Relaxed structures: amorphous Zn67Ge17Ga16 oxide

A learned potential made each cell by melting and quenching, and DFT then relaxed it at 0 K.

A cell of the glass, with its volume free (Ga8Ge7O56Zn30), relaxed in r2SCAN+rVV10:
101
Lattice="10.6305 0 0 0 10.6305 0 0 0 10.6305" pbc="T T T"
Ga 7.915 8.508 0.125
O 0.069 1.406 0.522
O 5.102 2.593 0.515
Zn 10.281 10.097 0.709
Zn 2.35 9.327 0.925
O 7.851 1.688 1.072
O 5.573 10.5 1.125
Zn 9.461 2.801 1.181
Zn 6.009 5.932 1.235
O 1.563 4.052 1.259
Zn 1.592 2.067 1.545
O 6.899 7.584 1.548
O 2.859 0.607 1.691
Zn 6.695 3.108 1.747
O 8.539 9.485 1.707
Ga 4.48 1.444 1.937
Zn 3.337 4.649 1.904
O 3.576 8.337 2.125
Zn 5.39 8.848 2.185
O 0.819 9.443 2.294
O 9.914 6.399 2.393
Ga 7.502 0.403 2.523
O 4.573 5.954 2.619
O 3.735 2.979 2.83
O 6.78 4.667 2.822
Zn 0.527 4.952 2.772
O 9.608 3.722 2.851
O 6.051 1.617 3.048
Zn 0.181 7.875 3.112
Ga 7.899 8.154 3.09
Zn 8.548 5.333 3.363
Zn 1.708 0.015 3.469
O 1.146 1.876 3.591
O 6.674 9.555 3.615
O 8.787 0.91 3.747
Ga 3.275 8.059 3.872
O 2.047 4.692 3.979
Ge 5.656 5.744 4.013
Zn 9.944 2.367 4.118
O 7.052 6.812 4.202
Ga 2.544 2.898 4.311
O 9.282 8.403 4.344
O 3.272 9.858 4.446
O 1.611 7.509 4.633
Zn 5.689 2.604 4.671
Zn 9.612 10.244 4.799
O 4.328 6.968 4.996
O 3.929 1.778 5.138
O 9.284 5.533 5.23
O 5.463 4.484 5.253
Zn 2.631 5.851 5.345
O 0.808 10.224 5.431
Zn 6.908 9.465 5.6
Ge 3.885 0.137 5.82
O 9.011 2.823 5.919
Zn 8.921 7.301 5.965
O 1.48 2.875 6.077
Ga 1.168 8.526 6.187
O 5.186 9.759 6.397
O 8.455 0.001 6.476
O 6.358 1.957 6.462
Ge 9.043 4.495 6.587
Zn 1.249 1.067 6.662
Zn 4.469 7.946 6.801
O 7.419 8.066 6.79
Ge 8.016 1.658 6.9
Zn 5.697 4.892 7.141
O 2.671 5.226 7.147
O 10.334 8.078 7.252
O 2.609 8.426 7.307
O 3.159 0.649 7.37
Ge 1.448 4.018 7.419
O 10.469 4.749 7.569
O 7.691 4.894 7.636
Zn 4.86 1.685 7.839
O 5.035 6.543 8.026
Zn 9.475 9.738 8.009
O 0.431 0.338 8.197
O 4.9 3.542 8.364
Zn 6.823 7.401 8.416
O 8.585 2.035 8.517
Zn 2.022 9.787 8.715
Zn 3.247 6.209 8.904
O 1.503 3.204 8.99
O 5.905 0.645 9.079
Zn 10.53 1.876 9.267
Zn 0.01 7.473 9.268
Zn 8.366 5.119 9.576
O 1.406 6.159 9.567
O 8.614 7.101 9.656
O 8.712 9.945 9.77
Zn 7.668 0.986 9.914
O 6.207 8.576 9.863
O 3.543 9.6 9.924
Ge 5.08 3.948 10.045
Ge 5.204 10.011 10.061
Ga 0.888 4.562 10.248
O 0.865 8.993 10.177
O 9.748 4.051 10.323
O 6.649 4.703 10.487
O 3.955 5.188 10.571

A cell of the glass, with its volume free (Ga6Ge8O54Zn29), relaxed in r2SCAN+rVV10:
97
Lattice="10.6735 0 0 0 10.6735 0 0 0 10.6735" pbc="T T T"
Zn 3.772 7.984 0.089
Ge 9.984 2.806 0.227
Zn 6.212 2.036 0.3
O 5.735 7.967 0.371
O 9.032 4.252 0.652
Zn 9.616 6.25 0.669
O 10.316 9.49 0.707
O 4.963 0.517 0.751
Zn 1.466 5.043 0.894
Zn 6.38 9.738 0.903
Zn 1.522 9.625 1.367
O 10.286 1.772 1.63
O 7.276 2.337 1.74
O 2.653 7.995 1.738
Zn 6.436 6.963 1.855
O 8.374 7.25 1.944
O 2.249 3.754 2.078
Ga 7.917 4.012 2.147
Ga 9.208 8.859 2.072
O 2.454 0.492 2.177
O 0.174 5.869 2.172
O 7.762 10.032 2.261
Ge 4.184 0.354 2.377
Zn 8.626 1.11 2.425
O 6.479 5.089 2.456
Zn 1.333 2.15 2.586
O 4.779 9.397 2.763
O 0.111 8.696 3.184
O 4.89 6.963 3.299
Ge 3.488 8.036 3.282
Ge 0.54 6.955 3.455
O 5.162 1.178 3.551
O 8.965 3.715 3.614
Zn 2.479 4.631 3.696
O 2.225 6.602 3.951
Zn 6.417 10.147 4.047
Ga 5.579 5.42 4.057
O 8.2 1.016 4.361
O 0.981 1.421 4.374
O 2.702 9.067 4.495
Zn 1.052 10.151 4.458
O 4.248 4.273 4.633
O 10.199 6.511 4.813
Zn 5.016 2.461 4.926
Ge 8.331 2.703 4.876
Zn 8.412 7.073 5.027
O 7.639 8.862 5.03
O 6.679 6.166 5.344
O 6.754 3.258 5.402
O 1.501 4.155 5.386
O 5.271 9.755 5.736
Ga 0.673 2.536 5.791
Zn 8.662 10.371 5.829
O 10.525 9.867 5.962
O 9.516 2.845 6.168
Zn 0.437 5.562 6.245
Zn 2.612 8.14 6.245
Zn 6.17 8.051 6.169
Zn 3.28 4.716 6.323
O 3.925 6.697 6.479
O 4.338 1.75 6.602
Zn 6.738 4.747 6.678
Ge 4.265 10.67 6.832
O 8.741 7.053 7.076
O 1.208 7.204 7.145
Zn 10.246 8.274 7.087
O 2.682 9.971 7.06
O 7.955 0.715 7.311
O 1.004 1.882 7.501
Zn 0.905 10.65 7.509
O 5.102 4.666 7.73
Zn 8.601 2.511 7.974
O 2.495 4.398 8.037
O 10.513 5.032 8.037
O 6.054 7.39 8.019
O 7.912 4.371 8.117
Ge 4.626 6.361 8.082
Zn 4.701 2.843 8.334
Ge 8.96 5.775 8.297
O 4.995 10.358 8.444
Ga 6.72 0.357 8.581
Zn 1.61 5.99 8.71
O 10.541 9.484 8.654
Ga 1.802 2.913 8.816
O 6.347 2.107 9.135
O 3.306 2.064 9.434
O 3.555 6.61 9.416
Zn 7.088 7.917 9.561
O 9.304 1.755 9.672
Zn 3.573 0.247 9.825
O 8.581 6.7 9.753
Zn 0.838 8.37 9.869
O 7.49 9.891 9.859
Zn 9.406 10.453 9.891
O 2.492 9.438 10.245
O 0.83 3.467 10.317
O 0.83 6.529 10.396

A cell of the glass, with its volume free (Ga8Ge7O56Zn30), relaxed in r2SCAN+rVV10:
101
Lattice="10.7224 0 0 0 10.7224 0 0 0 10.7224" pbc="T T T"
O 4.96 1.759 0.035
O 1.902 10.308 0.28
O 7.788 6.297 0.436
O 2.672 7.496 0.375
Zn 9.206 4.963 0.535
Zn 7.859 1.76 0.628
Zn 1.437 3.887 0.551
Zn 0.662 7.175 0.676
O 0.633 2.09 0.943
Ge 4.712 3.278 0.885
Zn 9.519 9.313 0.9
Zn 5.158 0.033 1.036
O 0.303 5.344 1.193
Zn 2.391 1.351 1.436
O 3.061 3.167 1.538
O 8.599 3.38 1.536
O 5.243 7.059 1.599
O 0.305 8.679 1.872
O 6.645 0.947 2.017
Ge 3.54 7.102 1.951
Zn 7.161 7.352 2.012
O 7.898 9.059 1.981
Ga 1.932 9.566 2.081
O 3.645 0.088 2.237
Zn 10.178 2.628 2.39
O 5.561 3.699 2.369
O 2.917 5.598 2.581
O 9.34 0.713 2.8
Zn 7.414 4.205 2.838
O 2.948 8.344 3.03
Ga 7.692 10.509 3.04
Zn 1.01 5.465 3.138
O 1.415 0.267 3.312
O 7.565 6.069 3.379
Zn 3.641 3.984 3.505
O 0.579 3.599 3.597
Zn 6.009 1.924 3.728
Ge 10.526 0.239 4.007
Zn 3.314 0.453 4.119
O 4.186 2.24 4.316
O 0.364 6.735 4.45
O 7.403 3.186 4.54
O 10.088 9.344 4.534
O 6.838 0.126 4.672
Ge 7.393 6.434 5.072
O 10.395 1.543 5.174
O 2.616 4.496 5.212
Ge 0.718 8.289 5.247
Ga 1.244 3.136 5.288
O 7.449 8.188 5.414
Zn 9.08 3.222 5.566
Zn 5.825 9.475 5.635
O 5.807 5.883 5.668
O 2.494 7.587 5.779
O 4.028 10.363 5.765
O 8.515 5.505 6.002
O 1.5 9.775 5.969
Zn 6.316 3.92 6.075
Zn 10.378 5.869 6.097
O 2.062 1.867 6.349
Zn 4 1.944 6.315
O 10.707 3.94 6.394
Zn 7.413 1.057 6.549
Ga 2.548 5.83 6.458
Ga 8.751 8.86 6.6
O 10.356 7.945 6.704
Ge 3.147 9.037 6.669
Zn 0.272 0.535 6.793
O 5.857 2.182 6.793
O 8.992 10.657 6.905
O 4.888 8.356 7.021
O 8.503 2.627 7.351
Ga 5.521 6.391 7.518
O 1.081 6.018 7.616
O 3.869 5.633 7.692
O 6.572 4.711 7.918
Zn 0.252 4.352 8.323
O 8.038 8.639 8.31
O 2.438 8.833 8.349
O 6.499 0.194 8.411
Zn 2.051 1.929 8.444
O 3.907 2.347 8.392
Zn 0.673 7.774 8.436
Ge 7.907 3.759 8.54
O 0.612 0.776 8.609
Zn 5.922 9.062 8.781
Zn 8.438 10.553 8.849
Ga 5.617 1.775 8.866
Zn 3.567 4.243 8.929
O 6.104 7.128 9.087
O 9.247 4.698 9.235
O 1.721 3.714 9.367
Zn 8.359 7.22 9.542
O 7.128 2.687 9.724
O 10.233 7.859 9.97
Ga 3.036 9.108 10.102
O 4.773 9.566 10.297
Zn 0.204 0.689 10.419
O 4.708 4.593 10.463
O 9.003 0.241 10.619
Zn 5.816 6.129 10.668

A cell of the glass, with its volume free (Ga6Ge8O54Zn29), relaxed in r2SCAN+rVV10:
97
Lattice="10.5259 0 0 0 10.5259 0 0 0 10.5259" pbc="T T T"
Zn 7.732 0.177 0.044
O 10.254 2.523 0.155
O 3.808 5.428 0.355
O 1.154 7.546 0.482
Ge 5.442 8.83 0.454
O 1.047 10.411 0.498
Zn 7.656 6.229 0.555
O 3.741 8.408 0.627
Zn 3.847 2.137 1.036
O 5.707 2.665 1.039
Zn 1.276 3.425 1.342
Ga 2.452 9.589 1.337
O 0.198 5.069 1.422
Ge 9.29 2.332 1.607
O 3.761 0.327 1.65
O 8.539 0.747 1.72
O 9.573 8.594 1.761
O 8.178 3.606 2.08
O 6.122 9.187 2.091
Ga 3.853 5.017 2.166
Zn 10.295 10.322 2.339
O 3.043 3.344 2.447
O 7.604 6.405 2.422
Zn 0.579 7.491 2.406
Zn 7.899 8.33 2.601
O 0.189 2.354 2.681
Zn 9.232 5.204 2.76
Zn 6.425 3.03 2.915
O 1.605 9.17 2.939
Ga 4.988 10.464 2.986
O 2.784 6.245 3.131
O 5.268 4.64 3.316
O 5.008 1.663 3.664
O 0.141 6.321 3.896
Zn 6.494 5.968 4.012
Zn 3.762 7.588 4.082
Ga 3.436 2.824 4.246
O 9.969 0.253 4.268
O 4.136 9.436 4.282
Zn 0.384 2.026 4.539
O 8.608 8.218 4.471
Zn 2.179 10.066 4.532
Ge 1.664 5.743 4.622
O 7.311 2.4 4.708
O 8.235 5.124 4.68
O 6.94 10.239 4.749
O 2.246 1.469 4.905
O 2.036 4.066 4.86
Ge 8.656 9.889 4.999
O 5.409 7.087 5.242
Zn 5.818 1.245 5.483
Ge 8.135 3.618 5.578
Zn 9.207 6.693 5.55
O 2.555 6.927 5.648
Zn 5.766 8.938 5.648
O 9.876 3.128 5.842
O 4.42 2.71 6.006
O 0.412 5.722 6.349
O 1.596 9.717 6.354
O 9.047 9.905 6.721
Zn 2.682 1.733 6.839
Zn 4.236 6.618 6.762
O 5.128 10.329 6.84
O 7.165 3.949 7.033
Ge 0.374 4.102 7.053
O 8.093 6.846 7.146
Ga 5.333 3.674 7.258
Ge 0.17 9.949 7.396
Zn 1.493 7.086 7.495
Zn 3.283 9.503 7.485
O 1.841 3.335 7.552
O 4.444 5.12 7.977
O 0.262 0.992 8.169
O 3.397 7.728 8.174
O 9.705 4.054 8.322
Zn 8.217 5.319 8.313
O 0.306 8.435 8.291
O 3.055 0.662 8.425
Zn 8.509 8.134 8.398
Zn 5.022 0.646 8.616
O 5.243 2.616 8.803
Zn 9.483 2.21 8.935
O 1.52 5.725 9.042
Zn 2.78 4.211 9.13
O 8.755 9.556 9.526
O 7.722 1.921 9.608
Zn 5.23 5.875 9.633
Zn 1.572 1.218 9.69
O 6.871 4.738 9.826
O 9.063 6.48 9.821
Zn 2.809 7.06 10.039
Ge 6.469 3.026 10.053
O 5.842 10.269 10.089
O 6.211 7.42 10.272
O 2.48 2.792 10.387
Ga 0.22 5.983 10.362
Zn 10.325 8.923 10.405

A cell of the glass, with its volume free (Ga8Ge7O56Zn30), relaxed in r2SCAN+rVV10:
101
Lattice="10.63 0 0 0 10.63 0 0 0 10.63" pbc="T T T"
O 3.764 7.323 0.04
Zn 8.508 6.288 0.096
Zn 0.274 3.818 0.171
O 1.148 0.869 0.265
Zn 2.633 2.149 0.32
O 10.332 5.782 0.291
Zn 3.131 5.372 0.425
O 6.924 7.399 0.394
O 9.015 9.995 0.744
O 5.03 4.652 0.821
O 5.805 9.772 0.778
O 9.339 2.992 1.015
O 2.025 3.866 0.998
Ga 1.442 9.924 1.133
Zn 5.698 2.813 1.288
Zn 0.599 7.136 1.308
O 4.14 1.591 1.449
Ga 6.155 5.994 1.397
Zn 8.796 1.173 1.534
Zn 7.487 9.014 1.506
O 3.204 9.594 1.687
Ge 4.677 10.612 1.804
O 2.236 6.386 1.97
Ga 3.527 7.722 1.96
O 6.885 1.554 2.166
O 7.765 5.603 2.223
Zn 9.051 4.169 2.544
O 0.649 8.802 2.473
O 5.108 6.913 2.59
Zn 1.879 4.541 2.809
O 9.721 0.897 3.267
O 0.081 4.854 3.382
O 8.128 8.654 3.369
O 5.151 10.498 3.519
Zn 9.884 9.612 3.564
Ga 6.277 1.344 3.876
O 3.488 4.626 3.914
Zn 7.673 6.8 3.862
O 3.345 7.978 3.905
O 8.203 3.139 4.026
O 2.372 2.103 4.237
Ga 4.374 6.274 4.3
Zn 1.52 8.343 4.316
Ge 8.992 1.704 4.65
O 5.372 2.704 4.72
Ge 3.614 3.115 4.861
Zn 4.317 9.304 4.878
Ge 10.515 5.485 5.045
O 6.131 5.993 4.957
O 7.567 0.66 5.054
Zn 7.273 4.442 5.11
O 8.806 5.792 5.095
Zn 7.484 9.288 5.133
O 0.644 9.921 5.094
Zn 1.239 1.159 5.436
O 0.814 6.945 5.415
O 5.867 8.59 5.896
O 10.083 1.91 5.966
O 3.771 6.475 6.069
O 0.783 4.436 6.17
O 3.786 10.481 6.299
O 8.913 8.742 6.404
O 3.694 3.34 6.602
Zn 2.094 5.881 6.689
Zn 5.641 2.85 6.891
O 7.475 3.644 6.876
Ga 5.371 6.814 6.922
Zn 0.117 9.373 6.862
Zn 9.985 3.365 7.377
Zn 5.465 9.845 7.388
O 1.659 1.157 7.506
O 6.054 1.094 7.624
O 7.217 6.827 7.554
Ge 2.782 10.449 7.729
O 1.889 8.915 7.825
O 5.618 5.055 7.894
O 9.341 5.171 7.876
Ge 8.194 8.242 7.908
Zn 2.391 3.1 8.004
Ge 7.536 5.067 7.998
Zn 7.867 0.719 8.261
O 4.629 7.997 8.282
O 9.976 10.262 8.459
O 7.128 9.452 8.617
O 9.037 2.095 8.741
O 1.974 6.17 8.658
Zn 0.089 5.949 8.933
O 0.737 3.342 8.953
Ga 2.841 7.773 9.042
Zn 0.227 1.336 9.086
O 9.295 7.677 9.194
O 3.773 10.459 9.182
Zn 4.99 1.316 9.315
O 3.683 2.861 9.429
Zn 5.22 4.118 9.514
O 7.491 4.891 9.791
Zn 5.544 8.388 9.971
Ga 9.991 9.265 9.979
O 6.301 2.459 10.106
Zn 8.128 3.052 10.11
O 1.036 8.576 10.494

A cell of the glass, with its volume free (Ga6Ge8O54Zn29), relaxed in r2SCAN+rVV10:
97
Lattice="10.6208 0 0 0 10.6208 0 0 0 10.6208" pbc="T T T"
O 8.751 9.628 0.192
Zn 9.735 1.908 0.331
Zn 4.36 5.087 0.338
O 6.148 0.037 0.641
Zn 6.524 1.916 0.593
Zn 4.61 9.592 0.555
O 0.563 0.483 0.763
Ga 1.722 7.034 0.792
Ga 6.803 7.14 0.808
O 3.333 3.501 0.915
Zn 10.491 9.3 1.043
O 8.556 6.513 1.19
O 0.491 5.685 1.35
O 0.132 3.085 1.448
O 5.752 5.763 1.439
O 8.185 1.58 1.515
Ga 7.685 10.285 1.636
O 1.442 8.445 1.907
Zn 1.192 1.618 2.184
O 6.966 8.42 2.219
O 5.46 2.322 2.349
O 3.976 9.49 2.486
Ge 3.856 3.071 2.554
O 9.473 9.74 2.814
Ge 10.39 5.381 2.949
Zn 8.912 2.596 2.969
O 3.248 6.928 3.017
O 2.778 1.88 3.141
Zn 8.593 7.911 3.104
O 8.932 4.502 3.19
Zn 5.06 6.028 3.192
Ge 2.577 8.675 3.263
O 6.935 0.088 3.475
Zn 5.602 9.289 3.466
O 10.141 6.975 3.698
O 1.645 10.332 3.704
O 4.093 4.324 3.758
Ge 6.197 1.634 3.86
O 10.388 1.628 3.939
O 0.965 4.625 3.996
Ge 10.529 10.469 4.031
O 7.366 2.815 4.322
Zn 2.499 5.669 4.276
O 6.437 5.977 4.586
Zn 7.842 4.618 4.839
Zn 2.939 0.975 4.977
O 4.934 1.208 4.998
Zn 0.571 3.072 5.094
O 2.291 8.346 5.052
O 5.136 8.327 5.147
O 8.007 8.291 5.178
Zn 9.777 7.182 5.591
Ge 6.563 7.382 5.632
O 10.234 9.792 5.605
O 2.375 2.711 5.795
Zn 3.926 3.899 5.834
O 3.427 5.77 5.99
Ga 3.622 7.571 6.068
Zn 8.349 10.053 6.171
O 8.832 5.537 6.251
O 7.825 1.192 6.521
Zn 1.163 9.249 6.732
Zn 5.942 1.221 6.753
O 2.477 0.184 6.887
O 10.548 3.258 6.956
O 5.015 2.975 7.123
O 0.361 7.197 7.073
O 6.327 7.121 7.342
Zn 1.647 2.241 7.494
Zn 8.792 2.523 7.515
Zn 10.467 5.177 7.499
O 3.446 8.22 7.79
O 5.524 10.284 7.796
Zn 7.714 5.809 7.864
O 8.338 9.258 7.987
Ga 3.754 10.067 8.027
O 7.473 3.923 8.207
Ge 5.772 3.718 8.514
Zn 9.989 8.065 8.484
Zn 6.573 8.829 8.604
O 0.259 9.944 8.556
Zn 4.302 7 9.026
O 5.03 5.182 9.083
O 9.012 1.624 9.243
O 8.58 6.799 9.226
Ga 9.111 10.447 9.169
O 1.901 2.341 9.367
O 10.504 4.923 9.511
Zn 1.45 0.288 9.715
O 5.459 2.572 9.819
O 3.404 10.558 9.84
Zn 3.663 1.977 10.069
O 5.682 8.023 10.161
O 0.233 7.643 10.34
O 3.037 6.406 10.42
Zn 1.096 3.769 10.545
Ge 9.718 6.222 10.495
